Relaxed structures: Fm-3m NiSi2(110) on Fm-3m RbI(110)

2 cells of NiSi2(110) on 1 of RbI(110), with [001] along [1-10]; the film is strained by −3.8% and −3.8% in the plane and +3.6% along its normal. The learned potential PET-MAD placed the film on the substrate, for up to three pairs of terminations. DFT then relaxed up to 6 Å on each side of the interface, with the rest of the substrate held and the rest of the film rigid, and the same atoms of each slab alone.

The interface (7 I, 14 Ni, 7 Rb and 28 Si atoms), relaxed in r2SCAN+rVV10:
56
Lattice="5.1726 0 0 0 7.3152 0 0 0 44.8" pbc="T T F"
I 0.001 3.662 7.242
Rb 0.002 0 7.318
I 2.585 0.004 9.758
Rb 2.589 3.661 9.768
Rb 0 0 12.389
I 0 3.658 12.389
I 2.586 0 14.975
Rb 2.586 3.658 14.975
Rb 0 0 17.562
I 0 3.658 17.562
I 2.601 7.313 20.115
Rb 2.531 3.655 20.213
Rb 0.034 7.313 22.62
I 5.06 3.655 22.8
Ni 4.888 3.653 25.681
Si 1.107 1.791 25.802
Si 3.49 1.793 25.78
Si 1.107 5.514 25.802
Si 3.49 5.512 25.78
Ni 4.883 7.31 25.892
Si 0.951 3.653 27.635
Si 3.654 3.653 27.633
Si 0.977 7.31 27.75
Si 3.626 7.31 27.749
Ni 2.304 1.834 27.85
Ni 2.304 5.471 27.85
Si 1.045 1.833 29.733
Si 3.563 1.833 29.731
Ni 4.891 3.653 29.675
Si 1.045 5.473 29.733
Si 3.564 5.473 29.731
Ni 4.89 7.31 29.728
Ni 2.305 1.823 31.672
Si 0.971 3.653 31.673
Si 3.638 3.652 31.674
Ni 2.305 5.481 31.672
Si 0.971 7.311 31.673
Si 3.638 7.31 31.674
Si 1.035 1.826 33.605
Si 3.573 1.827 33.606
Ni 4.891 3.654 33.605
Si 1.035 5.483 33.605
Si 3.573 5.484 33.606
Ni 4.891 7.312 33.605
Ni 2.303 1.828 35.457
Ni 2.303 5.485 35.457
Si 0.978 0 35.61
Si 3.627 0 35.61
Si 0.978 3.658 35.61
Si 3.627 3.657 35.61
Ni 4.887 0.006 37.455
Ni 4.887 3.663 37.455
Si 1.103 1.833 37.563
Si 3.496 1.833 37.568
Si 1.103 5.49 37.563
Si 3.496 5.491 37.568

The strained slab of Fm-3m NiSi2(110) alone (14 Ni and 28 Si atoms), relaxed in r2SCAN+rVV10:
42
Lattice="5.1726 0 0 0 7.3152 0 0 0 25.6" pbc="T T F"
Si 1.108 1.817 6.901
Si 3.493 1.817 6.9
Si 1.108 5.475 6.9
Si 3.493 5.475 6.9
Ni 4.887 3.646 6.966
Ni 4.886 7.304 6.966
Si 0.968 3.646 8.83
Si 3.634 3.646 8.831
Si 0.968 7.303 8.83
Si 3.633 7.303 8.831
Ni 2.301 1.817 8.977
Ni 2.301 5.475 8.977
Ni 4.887 3.645 10.839
Ni 4.887 7.303 10.839
Si 1.04 1.817 10.854
Si 3.562 1.817 10.854
Si 1.04 5.474 10.854
Si 3.562 5.474 10.854
Ni 2.301 1.815 12.8
Si 0.967 3.645 12.8
Si 3.634 3.644 12.801
Ni 2.301 5.472 12.8
Si 0.967 7.303 12.8
Si 3.634 7.302 12.801
Si 1.031 1.818 14.732
Si 3.569 1.818 14.733
Ni 4.886 3.646 14.732
Si 1.031 5.475 14.732
Si 3.569 5.476 14.733
Ni 4.886 7.303 14.732
Ni 2.299 1.82 16.584
Ni 2.299 5.477 16.584
Si 0.974 3.65 16.737
Si 3.623 3.649 16.737
Si 0.974 7.307 16.737
Si 3.623 7.307 16.737
Ni 4.883 3.655 18.582
Ni 4.883 7.313 18.582
Si 1.099 1.824 18.69
Si 3.492 1.825 18.695
Si 1.099 5.482 18.69
Si 3.492 5.483 18.695
